Relaxed structures: In0.1875Al0.0625Ga0.75As/Al0.125Ga0.875As on GaAs(001)

Each layer is strained to the substrate's lattice, and an alloy is one quasirandom cell.

A superlattice of the two layers (Al5As48Ga38In5), relaxed in r2SCAN:
96
Lattice="7.9917 0 0 0 7.9917 0 0 0 34.3923" pbc="T T T"
Ga 3.968 0.021 0.748
Ga 0.031 3.976 0.733
Ga 3.979 3.978 0.702
In 0.027 0.019 0.752
As 5.981 3.909 2.083
As 5.897 0.102 2.207
As 2.028 3.995 2.182
As 2.093 7.99 2.307
Ga 5.951 2.044 3.649
Ga 2.035 2.033 3.663
Ga 2.048 5.957 3.667
In 5.963 5.964 3.65
As 7.985 2.098 5.015
As 3.996 2.019 5.14
As 0.098 5.897 5.104
As 3.917 5.991 5.224
In 0.009 0.024 6.574
Ga 3.979 0.024 6.599
Al 0.014 3.977 6.57
Ga 3.984 3.986 6.59
As 2.007 3.98 8.003
As 5.985 3.994 7.984
As 2.083 0.01 8.117
As 5.903 0.001 8.097
Ga 2.032 2.032 9.46
Ga 5.953 2.033 9.46
Ga 2.033 5.954 9.46
Ga 5.956 5.957 9.46
As 0.009 2.084 10.796
As 0 5.902 10.817
As 3.979 2.02 10.919
As 3.994 5.974 10.939
In 0.021 0.01 12.327
Ga 3.977 0.015 12.333
Ga 0.021 3.978 12.313
Ga 3.984 3.984 12.364
As 6.01 3.911 13.713
As 5.901 0.093 13.795
As 1.992 3.994 13.796
As 2.09 7.986 13.879
Ga 5.978 2.025 15.25
Ga 2.012 2.015 15.253
Ga 2.018 5.969 15.261
In 5.985 5.974 15.264
As -0.001 1.995 16.661
As 3.994 2.025 16.695
As 0.101 5.995 16.755
As 3.906 5.973 16.786
Al 0.018 0.018 18.118
Ga 3.976 0.022 18.123
Ga 0.019 3.974 18.118
Ga 3.978 3.978 18.165
As 5.996 0.005 19.516
As 6.005 3.989 19.532
As 1.994 0.025 19.557
As 1.988 3.972 19.572
Al 5.995 1.992 20.947
Ga 1.997 5.997 20.949
Ga 5.995 5.995 20.937
Ga 1.997 1.995 20.995
As 4.008 1.998 22.375
As 7.979 1.995 22.378
As 3.999 5.993 22.359
As 7.989 5.996 22.362
Ga 3.997 3.998 23.781
Ga 7.99 3.998 23.781
Ga 3.997 7.988 23.781
Ga 7.99 7.988 23.782
As 1.998 3.997 25.191
As 5.993 3.997 25.194
As 1.996 7.989 25.189
As 5.995 7.989 25.192
Ga 1.995 1.996 26.603
Ga 5.995 1.996 26.602
Ga 1.996 5.994 26.602
Ga 5.995 5.994 26.601
As 3.996 1.988 28.011
As 7.99 1.993 28.025
As 3.997 6.002 28.005
As 7.99 5.996 28.017
Ga 3.999 4 29.397
Ga 7.988 4 29.43
Ga 3.998 7.986 29.438
Al 7.986 7.985 29.437
As 2.019 4.006 30.814
As 5.971 3.994 30.831
As 1.994 7.98 30.845
As 5.995 7.989 30.863
Ga 2.014 2.011 32.218
Al 5.974 2.01 32.26
Ga 2.016 5.979 32.262
Ga 5.976 5.977 32.267
As 0.019 2.087 33.599
As 0.004 5.907 33.642
As 3.971 1.989 33.675
As 3.992 6.003 33.716
